Relaxed crystal structures

Sm2Tl (P63/mmc), relaxed in PBE:
{"group": "P6_3/mmc", "cell": {"a": 5.522, "c": 6.868}, "sites": [["Sm", "2a", 0, 0, 0], ["Sm", "2c", "1/3", "2/3", 0.25], ["Tl", "2d", "1/3", "2/3", 0.75]]}

SmTl (P4/mmm), relaxed in PBE:
{"group": "P4/mmm", "cell": {"a": 3.651, "c": 4.31}, "sites": [["Sm", "1a", 0, 0, 0], ["Tl", "1d", 0.5, 0.5, 0.5]]}

Sm5Tl3 (I4/mcm), relaxed in PBE:
{"group": "I4/mcm", "cell": {"a": 12.469, "c": 6.231}, "sites": [["Sm", "4b", 0, 0.5, 0.25], ["Sm", "16k", 0.0843, 0.2185, 0], ["Tl", "4a", 0, 0, 0.25], ["Tl", "8h", 0.1611, 0.6611, 0]]}

SmTl (Cmcm), relaxed in PBE:
{"group": "Cmcm", "cell": {"a": 4.638, "b": 11.785, "c": 4.468}, "sites": [["Sm", "4c", 0, 0.1354, 0.25], ["Tl", "4c", 0, 0.4091, 0.25]]}

Sm3Tl5 (Cmcm), relaxed in PBE:
{"group": "Cmcm", "cell": {"a": 10.262, "b": 8.281, "c": 10.663}, "sites": [["Sm", "4c", 0, 0.616, 0.25], ["Sm", "8e", 0.2052, 0, 0], ["Tl", "4c", 0, 0.0041, 0.25], ["Tl", "8f", 0, 0.3039, 0.4606], ["Tl", "8g", 0.2198, 0.2901, 0.25]]}

Sm3Tl4 (R-3), relaxed in PBE:
{"group": "R-3", "cell": {"a": 14.488, "c": 6.625}, "sites": [["Sm", "18f", 0.0456, 0.2167, 0.2228], ["Tl", "18f", 0.2597, 0.2064, 0.3008], ["Tl", "3a", 0, 0, 0], ["Tl", "3b", 0, 0, 0.5]]}

SmTl (Cmcm), relaxed in PBE:
{"group": "Cmcm", "cell": {"a": 9.443, "b": 8.009, "c": 6.195}, "sites": [["Sm", "8g", 0.3028, 0.1621, 0.25], ["Tl", "4a", 0, 0, 0], ["Tl", "4c", 0, 0.347, 0.25]]}

SmTl (I41/amd), relaxed in PBE:
{"group": "I4_1/amd", "origin": 1, "cell": {"a": 4.603, "c": 11.009}, "sites": [["Sm", "4a", 0, 0, 0], ["Tl", "4b", 0, 0, 0.5]]}
